Relaxed structures from a DFT study of an adlayer of NiCp on Ni-terminated δ-Ni2Si(100) (axes b < a < c)

They can include metastable forms and reference structures, such as a clean host or a free molecule. Learned potentials proposed many of the starting structures, and made any amorphous part.

A slab (C20H20Ni76Si36), relaxed in rev-vdW-DF2 with the first 48 atoms held:
152
Lattice="13.1821 0 0 -5.6624 11.904 0 0 0 27.5" pbc="T T F"
Ni -0.02 1.707 6
Ni 10.021 3.691 6
Ni 6.881 5.675 6
Ni 3.74 7.659 6
Ni 0.599 9.643 6
Ni -2.542 11.627 6
Ni 4.464 1.849 6.646
Ni 1.323 3.833 6.646
Ni -1.818 5.817 6.646
Ni 8.223 7.801 6.646
Ni 5.083 9.785 6.646
Ni 1.942 11.769 6.646
Si 8.826 1.8 6.872
Si 5.686 3.784 6.872
Si 2.545 5.768 6.872
Si -0.596 7.752 6.872
Si -3.737 9.736 6.872
Si 6.305 11.72 6.872
Si 2.235 1.8 7.232
Si -0.905 3.784 7.232
Si 9.136 5.768 7.232
Si 5.995 7.752 7.232
Si 2.854 9.736 7.232
Si -0.286 11.72 7.232
Ni 11.055 1.849 7.459
Ni 7.914 3.833 7.459
Ni 4.773 5.817 7.459
Ni 1.632 7.801 7.459
Ni -1.508 9.785 7.459
Ni -4.649 11.769 7.459
Ni 6.571 1.707 8.104
Ni 3.43 3.691 8.104
Ni 0.289 5.675 8.104
Ni -2.851 7.659 8.104
Ni 7.19 9.643 8.104
Ni 4.049 11.627 8.104
Ni 3.47 0.277 8.508
Ni 0.33 2.261 8.508
Ni 10.371 4.245 8.508
Ni 7.23 6.229 8.508
Ni 4.09 8.213 8.508
Ni 0.949 10.197 8.508
Ni 12.169 0.135 9.154
Ni 9.028 2.119 9.154
Ni 5.887 4.103 9.154
Ni 2.747 6.087 9.154
Ni -0.394 8.071 9.154
Ni -3.535 10.055 9.154
Si 4.659 2.159 9.28
Si 8.421 8.113 9.267
Si 5.288 10.117 9.348
Si 7.812 0.181 9.366
Si 1.519 4.157 9.372
Si -1.607 6.146 9.356
Si 1.19 0.146 9.789
Si 11.229 2.131 9.794
Si 8.114 4.115 9.767
Si 4.94 6.118 9.766
Si 1.812 8.077 9.8
Si -1.33 10.062 9.791
Ni 5.556 0.113 9.902
Ni 2.427 2.091 9.905
Ni -0.726 4.088 9.903
Ni 9.333 6.053 9.901
Ni 6.166 8.052 9.892
Ni 3.05 10.028 9.9
Ni 10.045 0.246 10.555
Ni 6.953 2.212 10.571
Ni 3.723 4.257 10.573
Ni 0.617 6.198 10.558
Ni -2.488 8.148 10.587
Ni 7.48 10.177 10.602
Ni 0.021 1.788 10.993
Ni 6.895 5.703 10.978
Ni 0.645 9.71 10.996
Ni 9.994 3.662 11.1
Ni 3.73 7.619 11.112
Ni -2.525 11.642 11.087
Ni 4.439 1.803 11.515
Ni 8.22 7.804 11.45
Ni 1.368 3.817 11.62
Ni -1.874 5.771 11.6
Ni 5.062 9.719 11.591
Ni 1.909 11.793 11.611
Si 5.647 3.728 11.819
Si -3.738 9.727 12.048
Si 2.252 1.791 12.225
Si -0.935 3.766 12.177
Si 9.134 5.752 12.203
Si 5.992 7.759 12.198
Si 2.85 9.696 12.175
Si -0.3 11.715 12.219
Si 8.806 1.775 12.276
Ni 11.106 1.757 12.297
Si 2.536 5.738 12.292
Si -0.754 7.582 12.344
Ni 1.517 7.803 12.296
Ni -1.456 9.723 12.281
Si 6.222 11.525 12.296
Ni -4.717 11.804 12.256
Ni 7.864 3.867 12.384
Ni 4.83 5.79 12.405
Ni 0.27 5.608 12.897
Ni 4.001 11.584 12.886
Ni 6.49 1.768 12.968
Ni 3.535 3.643 12.974
Ni -3.027 7.69 13.007
Ni 7.291 9.551 13.025
Ni 7.245 6.276 13.383
Ni 0.325 2.317 13.546
Ni 1.003 10.203 13.547
Ni 5.963 4.184 14.002
H 5.798 1.273 14.771
H 3.506 2.702 14.837
C 8.476 9.259 14.849
C 9.298 8.035 14.851
H 10.969 1.937 15.023
C 5.738 2.347 15.018
H 1.62 7.693 15.005
C 7.114 8.911 15.017
H -4.277 10.249 15.011
C 12.041 2.082 15.141
C 4.498 3.11 15.074
C 8.356 6.936 15.111
C 1.354 8.741 15.13
C -0.159 1.049 15.234
C 7.041 7.455 15.175
H -0.888 8.688 15.182
C 0.03 9.265 15.238
H 7.165 11.886 15.178
C -0.47 3.337 15.287
H -0.942 4.318 15.287
C 2.267 9.832 15.273
H 3.354 9.761 15.257
C 1.113 1.66 15.433
H -2.943 8.049 15.416
H 6.32 9.582 15.35
C 0.123 10.672 15.445
C 0.922 3.078 15.466
H 8.675 5.955 15.464
C 1.51 11.025 15.467
H 7.588 0.113 15.626
H 2.055 1.132 15.567
H 1.687 3.834 15.623
H 6.165 6.952 15.577
H -0.72 11.343 15.595
C 6.743 3.121 15.693
H 7.782 2.826 15.825
C 4.779 4.328 15.779
H 4.057 5.114 15.989
C 6.15 4.325 16.159
H 6.664 5.112 16.705

A slab (C20H20Ni76Si36), relaxed in rev-vdW-DF2 with the first 48 atoms held:
152
Lattice="13.1821 0 0 -5.6624 11.904 0 0 0 27.5" pbc="T T F"
Ni -0.02 1.707 6
Ni 10.021 3.691 6
Ni 6.881 5.675 6
Ni 3.74 7.659 6
Ni 0.599 9.643 6
Ni -2.542 11.627 6
Ni 4.464 1.849 6.646
Ni 1.323 3.833 6.646
Ni -1.818 5.817 6.646
Ni 8.223 7.801 6.646
Ni 5.083 9.785 6.646
Ni 1.942 11.769 6.646
Si 8.826 1.8 6.872
Si 5.686 3.784 6.872
Si 2.545 5.768 6.872
Si -0.596 7.752 6.872
Si -3.737 9.736 6.872
Si 6.305 11.72 6.872
Si 2.235 1.8 7.232
Si -0.905 3.784 7.232
Si 9.136 5.768 7.232
Si 5.995 7.752 7.232
Si 2.854 9.736 7.232
Si -0.286 11.72 7.232
Ni 11.055 1.849 7.459
Ni 7.914 3.833 7.459
Ni 4.773 5.817 7.459
Ni 1.632 7.801 7.459
Ni -1.508 9.785 7.459
Ni -4.649 11.769 7.459
Ni 6.571 1.707 8.104
Ni 3.43 3.691 8.104
Ni 0.289 5.675 8.104
Ni -2.851 7.659 8.104
Ni 7.19 9.643 8.104
Ni 4.049 11.627 8.104
Ni 3.47 0.277 8.508
Ni 0.33 2.261 8.508
Ni 10.371 4.245 8.508
Ni 7.23 6.229 8.508
Ni 4.09 8.213 8.508
Ni 0.949 10.197 8.508
Ni 12.169 0.135 9.154
Ni 9.028 2.119 9.154
Ni 5.887 4.103 9.154
Ni 2.747 6.087 9.154
Ni -0.394 8.071 9.154
Ni -3.535 10.055 9.154
Si 7.8 0.174 9.28
Si 1.534 4.161 9.347
Si -1.621 6.129 9.267
Si 4.66 2.173 9.366
Si 8.43 8.133 9.356
Si 5.291 10.102 9.372
Si 1.185 0.146 9.801
Si 11.255 2.129 9.767
Si 8.082 4.135 9.767
Si 4.953 6.096 9.794
Si 1.81 8.082 9.788
Si -1.334 10.065 9.79
Ni 5.567 0.106 9.902
Ni 2.416 2.102 9.9
Ni -0.708 4.067 9.892
Ni 9.309 6.068 9.901
Ni 6.192 8.045 9.903
Ni 3.035 10.034 9.905
Ni 10.097 0.23 10.574
Ni 6.862 2.27 10.571
Ni 3.759 4.217 10.555
Ni 0.647 6.167 10.601
Ni -2.566 8.196 10.587
Ni 7.521 10.163 10.558
Ni 10.038 3.716 10.978
Ni 3.795 7.73 10.994
Ni -2.501 11.697 10.996
Ni -0.052 1.681 11.111
Ni 6.866 5.637 11.101
Ni 0.605 9.664 11.087
Ni -1.815 5.814 11.451
Ni 1.91 11.728 11.514
Ni 4.498 1.829 11.611
Ni 1.271 3.786 11.591
Ni 8.205 7.73 11.6
Ni 5.048 9.819 11.62
Si 8.792 1.742 11.819
Si -0.603 7.746 12.048
Si 2.2 1.779 12.175
Si -0.898 3.784 12.198
Si 9.122 5.759 12.204
Si 5.991 7.718 12.177
Si 2.839 9.748 12.225
Si -0.285 11.705 12.219
Si 5.671 3.754 12.277
Si 2.405 5.61 12.296
Ni 4.667 5.823 12.298
Ni 1.693 7.755 12.257
Si -3.823 9.52 12.344
Ni -1.588 9.806 12.281
Ni -4.599 11.665 12.295
Si 6.281 11.698 12.293
Ni 11.005 1.888 12.404
Ni 7.965 3.803 12.387
Ni 3.411 3.629 12.886
Ni 7.138 9.596 12.897
Ni 6.658 1.66 12.968
Ni 0.163 5.727 13.024
Ni -2.75 7.514 13.007
Ni 3.959 11.701 12.975
Ni 10.407 4.277 13.383
Ni 3.45 0.327 13.547
Ni 4.141 8.233 13.547
Ni 9.068 2.222 14.002
H 6.511 0.828 14.78
H 3.124 11.27 14.833
C -0.612 6.675 14.85
C -2.07 6.887 14.852
C 7.509 1.23 15.026
C -0.337 5.296 15.016
H 4.881 5.778 15.028
H 0.096 7.489 15.008
H -4.743 11.704 15.006
C 1.98 0.012 15.129
C 8.73 0.437 15.072
C 10.528 5.564 15.112
C 4.555 6.81 15.144
C -1.619 4.601 15.174
H 2.32 6.625 15.181
C 3.201 7.258 15.236
H -2.764 9.869 15.178
C -2.639 10.946 15.237
C 2.572 1.306 15.273
H 2.038 2.256 15.258
H 0.611 4.869 15.349
H 6.492 7.943 15.288
C 5.404 7.953 15.288
H -2.465 7.745 15.413
C 3.211 8.67 15.433
C -1.409 11.636 15.444
C 3.975 1.136 15.468
H 9.504 5.427 15.464
C 4.576 9.101 15.466
H 4.691 1.939 15.626
H -1.694 3.593 15.576
H 2.332 9.296 15.568
H 4.933 10.116 15.622
H -0.44 11.165 15.594
C 7.781 2.468 15.701
C 9.714 1.212 15.774
H 7.069 3.28 15.838
H 10.735 0.896 15.978
C 9.125 2.449 16.159
H 9.618 3.249 16.704

A slab (C20H20Ni76Si36), relaxed in rev-vdW-DF2 with the first 48 atoms held:
152
Lattice="13.1821 0 0 -5.6624 11.904 0 0 0 27.5" pbc="T T F"
Ni -0.02 1.707 6
Ni 10.021 3.691 6
Ni 6.881 5.675 6
Ni 3.74 7.659 6
Ni 0.599 9.643 6
Ni -2.542 11.627 6
Ni 4.464 1.849 6.646
Ni 1.323 3.833 6.646
Ni -1.818 5.817 6.646
Ni 8.223 7.801 6.646
Ni 5.083 9.785 6.646
Ni 1.942 11.769 6.646
Si 8.826 1.8 6.872
Si 5.686 3.784 6.872
Si 2.545 5.768 6.872
Si -0.596 7.752 6.872
Si -3.737 9.736 6.872
Si 6.305 11.72 6.872
Si 2.235 1.8 7.232
Si -0.905 3.784 7.232
Si 9.136 5.768 7.232
Si 5.995 7.752 7.232
Si 2.854 9.736 7.232
Si -0.286 11.72 7.232
Ni 11.055 1.849 7.459
Ni 7.914 3.833 7.459
Ni 4.773 5.817 7.459
Ni 1.632 7.801 7.459
Ni -1.508 9.785 7.459
Ni -4.649 11.769 7.459
Ni 6.571 1.707 8.104
Ni 3.43 3.691 8.104
Ni 0.289 5.675 8.104
Ni -2.851 7.659 8.104
Ni 7.19 9.643 8.104
Ni 4.049 11.627 8.104
Ni 3.47 0.277 8.508
Ni 0.33 2.261 8.508
Ni 10.371 4.245 8.508
Ni 7.23 6.229 8.508
Ni 4.09 8.213 8.508
Ni 0.949 10.197 8.508
Ni 12.169 0.135 9.154
Ni 9.028 2.119 9.154
Ni 5.887 4.103 9.154
Ni 2.747 6.087 9.154
Ni -0.394 8.071 9.154
Ni -3.535 10.055 9.154
Si 4.659 2.159 9.281
Si -1.607 6.145 9.347
Si 8.42 8.113 9.267
Si 7.813 0.182 9.371
Si 1.519 4.156 9.365
Si 5.289 10.117 9.356
Si 1.187 0.145 9.791
Si 11.226 2.13 9.801
Si 8.115 4.114 9.766
Si 4.942 6.118 9.768
Si 1.812 8.08 9.794
Si -1.33 10.066 9.789
Ni 5.556 0.114 9.905
Ni 2.426 2.09 9.903
Ni -0.725 4.085 9.9
Ni 9.334 6.051 9.892
Ni 6.168 8.052 9.901
Ni 3.052 10.029 9.902
Ni 10.043 0.243 10.559
Ni 6.957 2.216 10.571
Ni 3.723 4.253 10.572
Ni 0.619 6.201 10.555
Ni -2.494 8.151 10.601
Ni 7.476 10.181 10.588
Ni 0.021 1.777 10.996
Ni 6.9 5.7 10.978
Ni 0.655 9.717 10.994
Ni 9.99 3.666 11.112
Ni 3.726 7.623 11.1
Ni -2.536 11.649 11.087
Ni 4.431 1.809 11.517
Ni 8.228 7.799 11.45
Ni 1.357 3.814 11.61
Ni -1.868 5.771 11.591
Ni 5.066 9.715 11.601
Ni 1.909 11.805 11.619
Si 5.654 3.724 11.822
Si -3.743 9.732 12.048
Si 2.236 1.787 12.221
Si -0.94 3.765 12.173
Si 9.145 5.769 12.198
Si 5.983 7.744 12.203
Si 2.851 9.702 12.175
Si -0.301 11.733 12.225
Ni 11.106 1.745 12.296
Si 8.804 1.78 12.292
Si 2.531 5.74 12.274
Si -0.735 7.594 12.299
Ni 1.527 7.809 12.296
Ni -1.447 9.74 12.255
Si 6.219 11.504 12.346
Ni -4.728 11.79 12.283
Ni 7.865 3.874 12.408
Ni 4.826 5.787 12.383
Ni 0.272 5.614 12.886
Ni 3.997 11.58 12.898
Ni 6.485 1.781 12.97
Ni 3.517 3.647 12.969
Ni -2.976 7.713 13.024
Ni 7.295 9.498 13.008
Ni 7.267 6.264 13.384
Ni 0.305 2.315 13.547
Ni 1.005 10.226 13.547
Ni 5.927 4.208 14.005
H 3.341 2.854 14.773
C -3.743 8.655 14.848
H 5.6 1.372 14.853
C 7.981 8.874 14.85
H 10.955 1.764 14.999
C 4.342 3.251 15.018
C 9.707 7.274 15.015
H 1.792 7.794 15.034
H -3.031 9.465 15.011
C 12.012 1.988 15.126
C 5.55 2.442 15.095
C 7.391 7.552 15.111
C 1.445 8.819 15.149
C -0.114 1.033 15.241
H -1.141 4.233 15.245
C 8.422 6.585 15.174
H -0.786 8.589 15.185
C 0.083 9.239 15.239
H 7.294 11.858 15.189
C -0.596 3.291 15.266
H -2.529 6.843 15.348
C 2.27 9.98 15.29
H 3.359 9.993 15.293
C 1.106 1.74 15.45
H 7.591 9.73 15.417
C 0.063 10.652 15.431
C 0.809 3.14 15.467
H 6.368 7.421 15.465
C 1.419 11.111 15.463
H 7.417 0.23 15.615
H 2.08 1.281 15.606
H 1.515 3.952 15.625
H 8.342 5.578 15.576
H -0.829 11.261 15.561
C 4.623 4.494 15.683
C 6.536 3.209 15.798
H 3.92 5.316 15.801
H 7.55 2.883 16.019
C 5.96 4.46 16.161
H 6.458 5.259 16.704

A slab (C25H25Ni77Si36), relaxed in rev-vdW-DF2 with the first 48 atoms held:
163
Lattice="13.1821 0 0 -5.6624 11.904 0 0 0 27.5" pbc="T T F"
Ni -0.02 1.707 6
Ni 10.021 3.691 6
Ni 6.881 5.675 6
Ni 3.74 7.659 6
Ni 0.599 9.643 6
Ni -2.542 11.627 6
Ni 4.464 1.849 6.646
Ni 1.323 3.833 6.646
Ni -1.818 5.817 6.646
Ni 8.223 7.801 6.646
Ni 5.083 9.785 6.646
Ni 1.942 11.769 6.646
Si 8.826 1.8 6.872
Si 5.686 3.784 6.872
Si 2.545 5.768 6.872
Si -0.596 7.752 6.872
Si -3.737 9.736 6.872
Si 6.305 11.72 6.872
Si 2.235 1.8 7.232
Si -0.905 3.784 7.232
Si 9.136 5.768 7.232
Si 5.995 7.752 7.232
Si 2.854 9.736 7.232
Si -0.286 11.72 7.232
Ni 11.055 1.849 7.459
Ni 7.914 3.833 7.459
Ni 4.773 5.817 7.459
Ni 1.632 7.801 7.459
Ni -1.508 9.785 7.459
Ni -4.649 11.769 7.459
Ni 6.571 1.707 8.104
Ni 3.43 3.691 8.104
Ni 0.289 5.675 8.104
Ni -2.851 7.659 8.104
Ni 7.19 9.643 8.104
Ni 4.049 11.627 8.104
Ni 3.47 0.277 8.508
Ni 0.33 2.261 8.508
Ni 10.371 4.245 8.508
Ni 7.23 6.229 8.508
Ni 4.09 8.213 8.508
Ni 0.949 10.197 8.508
Ni 12.169 0.135 9.154
Ni 9.028 2.119 9.154
Ni 5.887 4.103 9.154
Ni 2.747 6.087 9.154
Ni -0.394 8.071 9.154
Ni -3.535 10.055 9.154
Si 4.653 2.16 9.277
Si 1.524 4.151 9.35
Si -1.61 6.14 9.309
Si 8.417 8.114 9.285
Si 5.282 10.104 9.317
Si 7.811 0.176 9.37
Si 1.214 0.155 9.74
Si 11.232 2.146 9.778
Si 8.117 4.116 9.768
Si 4.94 6.128 9.769
Si 1.817 8.075 9.795
Si -1.333 10.078 9.788
Ni 5.56 0.116 9.902
Ni 2.425 2.091 9.932
Ni -0.715 4.088 9.901
Ni 9.327 6.064 9.885
Ni 6.171 8.06 9.907
Ni 3.052 10.026 9.921
Ni 10.042 0.259 10.576
Ni 6.946 2.209 10.558
Ni 3.727 4.258 10.559
Ni 0.627 6.19 10.629
Ni -2.52 8.17 10.582
Ni 7.539 10.2 10.598
Ni 0.021 1.706 10.969
Ni 6.901 5.721 10.963
Ni 0.66 9.718 10.992
Ni 10.015 3.68 11.106
Ni 3.752 7.661 11.107
Ni -2.587 11.659 11.111
Ni 4.437 1.807 11.507
Ni -1.852 5.785 11.534
Ni 8.211 7.838 11.49
Ni 1.361 3.846 11.597
Ni 5.087 9.758 11.572
Ni 1.946 11.796 11.634
Si 5.649 3.737 11.797
Si 6.296 11.635 11.998
Si -0.687 7.624 12.138
Si -3.739 9.746 12.084
Si 8.805 1.8 12.209
Si -0.908 3.796 12.181
Si 9.158 5.773 12.181
Si 5.981 7.773 12.227
Ni -1.453 9.752 12.239
Si 2.885 9.756 12.231
Si -0.288 11.738 12.209
Si 2.257 1.8 12.271
Ni 11.114 1.829 12.345
Si 2.527 5.739 12.259
Ni 1.57 7.832 12.3
Ni 7.869 3.878 12.359
Ni 4.826 5.8 12.378
Ni -4.695 11.809 12.521
Ni 6.495 1.783 12.955
Ni 3.527 3.651 12.961
Ni -2.918 7.679 12.977
Ni 7.281 9.564 13.043
Ni 4.104 11.662 12.967
Ni 0.23 5.643 13.053
Ni 0.292 2.244 13.375
Ni 7.254 6.205 13.355
Ni 0.946 10.204 13.544
Ni 5.94 4.167 13.981
Ni 12.073 0.244 14.182
H -1.765 4.569 14.587
C -0.683 4.591 14.731
H 3.483 11.688 14.741
H 5.8 1.271 14.781
H 3.478 2.652 14.801
C -3.685 8.516 14.769
C 8.04 8.72 14.77
C 9.773 7.135 14.941
H -1.093 8.652 14.931
C 5.716 2.344 15.015
C 4.462 3.084 15.033
H 1.46 7.706 14.962
H -3.009 9.342 14.99
C 0.095 3.405 15.098
C 0.06 5.733 15.144
C 8.487 6.444 15.115
C 7.451 7.406 15.062
C 1.144 8.732 15.111
C -0.195 9.233 15.106
C 4.531 11.8 15.084
H 5.305 9.687 15.22
H -2.476 6.709 15.312
H -0.372 6.717 15.299
H 7.68 9.588 15.32
H -0.412 2.488 15.388
C 2.013 9.822 15.388
C -0.145 10.632 15.365
H -1.006 11.295 15.439
H 10.261 2.101 15.541
H 8.418 5.44 15.528
H 6.442 7.282 15.461
H 3.087 9.741 15.505
C 5.422 10.737 15.479
C 1.226 10.998 15.543
C 10.71 1.116 15.653
C 6.692 3.141 15.707
C 4.71 4.319 15.721
H 7.262 0.082 15.8
C 1.258 3.874 15.787
C 1.249 5.259 15.804
H 7.729 2.857 15.874
H 3.971 5.094 15.897
C 6.069 4.344 16.137
H 2.01 3.234 16.242
H 1.995 5.906 16.266
C 6.458 11.309 16.264
C 11.87 0.794 16.398
H 6.547 5.152 16.683
H 7.281 10.781 16.74
H 12.475 1.481 16.983

A slab (C25H25Ni77Si36), relaxed in rev-vdW-DF2 with the first 48 atoms held:
163
Lattice="13.1821 0 0 -5.6624 11.904 0 0 0 27.5" pbc="T T F"
Ni -0.02 1.707 6
Ni 10.021 3.691 6
Ni 6.881 5.675 6
Ni 3.74 7.659 6
Ni 0.599 9.643 6
Ni -2.542 11.627 6
Ni 4.464 1.849 6.646
Ni 1.323 3.833 6.646
Ni -1.818 5.817 6.646
Ni 8.223 7.801 6.646
Ni 5.083 9.785 6.646
Ni 1.942 11.769 6.646
Si 8.826 1.8 6.872
Si 5.686 3.784 6.872
Si 2.545 5.768 6.872
Si -0.596 7.752 6.872
Si -3.737 9.736 6.872
Si 6.305 11.72 6.872
Si 2.235 1.8 7.232
Si -0.905 3.784 7.232
Si 9.136 5.768 7.232
Si 5.995 7.752 7.232
Si 2.854 9.736 7.232
Si -0.286 11.72 7.232
Ni 11.055 1.849 7.459
Ni 7.914 3.833 7.459
Ni 4.773 5.817 7.459
Ni 1.632 7.801 7.459
Ni -1.508 9.785 7.459
Ni -4.649 11.769 7.459
Ni 6.571 1.707 8.104
Ni 3.43 3.691 8.104
Ni 0.289 5.675 8.104
Ni -2.851 7.659 8.104
Ni 7.19 9.643 8.104
Ni 4.049 11.627 8.104
Ni 3.47 0.277 8.508
Ni 0.33 2.261 8.508
Ni 10.371 4.245 8.508
Ni 7.23 6.229 8.508
Ni 4.09 8.213 8.508
Ni 0.949 10.197 8.508
Ni 12.169 0.135 9.154
Ni 9.028 2.119 9.154
Ni 5.887 4.103 9.154
Ni 2.747 6.087 9.154
Ni -0.394 8.071 9.154
Ni -3.535 10.055 9.154
Si 4.66 2.164 9.314
Si 1.52 4.144 9.294
Si -1.614 6.141 9.33
Si 8.42 8.112 9.294
Si 5.283 10.098 9.314
Si 7.803 0.18 9.369
Si 1.213 0.153 9.75
Si 11.23 2.146 9.777
Si 8.107 4.119 9.777
Si 4.948 6.121 9.75
Si 1.821 8.089 9.787
Si -1.329 10.079 9.787
Ni 5.555 0.122 9.924
Ni 2.431 2.089 9.918
Ni -0.724 4.084 9.901
Ni 9.329 6.06 9.901
Ni 6.172 8.053 9.917
Ni 3.054 10.029 9.924
Ni 10.04 0.254 10.568
Ni 6.909 2.232 10.567
Ni 3.768 4.238 10.586
Ni 0.604 6.205 10.58
Ni -2.507 8.17 10.58
Ni 7.538 10.184 10.586
Ni 0.015 1.712 10.976
Ni 6.87 5.709 10.976
Ni 0.662 9.742 10.984
Ni 10.027 3.7 11.089
Ni 3.786 7.658 11.098
Ni -2.563 11.669 11.098
Ni 1.347 3.828 11.501
Ni 8.209 7.821 11.501
Ni 4.431 1.839 11.568
Ni -1.827 5.802 11.58
Ni 5.088 9.751 11.568
Ni 1.953 11.787 11.626
Si 5.617 3.733 11.959
Si 6.288 11.635 11.962
Si 2.557 5.777 12.055
Si -3.733 9.751 12.056
Si 8.825 1.797 12.15
Si -0.915 3.825 12.201
Si 9.178 5.777 12.201
Si -0.67 7.633 12.184
Si 5.986 7.759 12.25
Ni 1.586 7.858 12.24
Ni -1.437 9.768 12.24
Si 2.891 9.763 12.248
Si -0.277 11.764 12.248
Si 2.246 1.794 12.25
Ni 11.111 1.838 12.33
Ni 7.88 3.88 12.33
Ni 4.827 5.791 12.464
Ni -4.696 11.806 12.465
Ni 6.569 1.773 12.965
Ni 3.332 3.727 13.023
Ni 0.373 5.646 12.973
Ni -2.913 7.722 12.973
Ni 7.266 9.57 13.023
Ni 4.109 11.654 12.966
Ni 0.265 2.27 13.37
Ni 7.267 6.176 13.371
Ni 0.939 10.179 13.566
Ni 12.088 0.255 14.137
Ni 6.026 4.084 14.135
C 1.558 5.289 14.746
C -3.737 8.637 14.745
H 6.786 1.227 14.777
C 2.254 3.999 14.76
C 7.981 8.717 14.759
H 3.52 11.613 14.779
C 0.168 5.075 14.943
H 2.116 6.208 14.917
C -3.339 7.289 14.943
H -3.143 9.533 14.918
H 0.906 7.599 14.976
H -1.358 9.003 14.972
C 6.494 2.248 15.091
C 1.228 2.991 15.07
C -0.026 3.638 15.129
C 8.626 6.501 15.129
C 7.506 7.36 15.07
C 0.836 8.666 15.131
C -0.372 9.415 15.13
C 4.567 11.789 15.092
H 4.267 2.077 15.317
H 3.181 3.974 15.329
H -0.551 5.813 15.306
H -2.366 6.952 15.306
H 7.564 9.547 15.328
H 5.376 9.706 15.315
H 10.282 2.112 15.405
H 8.482 3.257 15.4
C 1.911 9.558 15.409
C -0.051 10.776 15.405
H 1.463 2.013 15.496
C 5.176 2.645 15.504
H -0.958 3.235 15.508
H 8.658 5.487 15.51
H 6.52 7.156 15.494
H 2.96 9.285 15.503
C 5.495 10.77 15.504
H -0.761 11.594 15.496
C 10.755 1.146 15.556
C 7.406 3.267 15.553
C 1.359 10.859 15.592
H 1.909 11.744 15.898
C 11.97 0.894 16.243
C 5.285 3.884 16.196
C 6.655 4.254 16.24
C 6.565 11.403 16.197
H -0.579 1.627 16.734
H 4.476 4.447 16.655
H 7.043 5.142 16.729
H 7.422 10.915 16.655
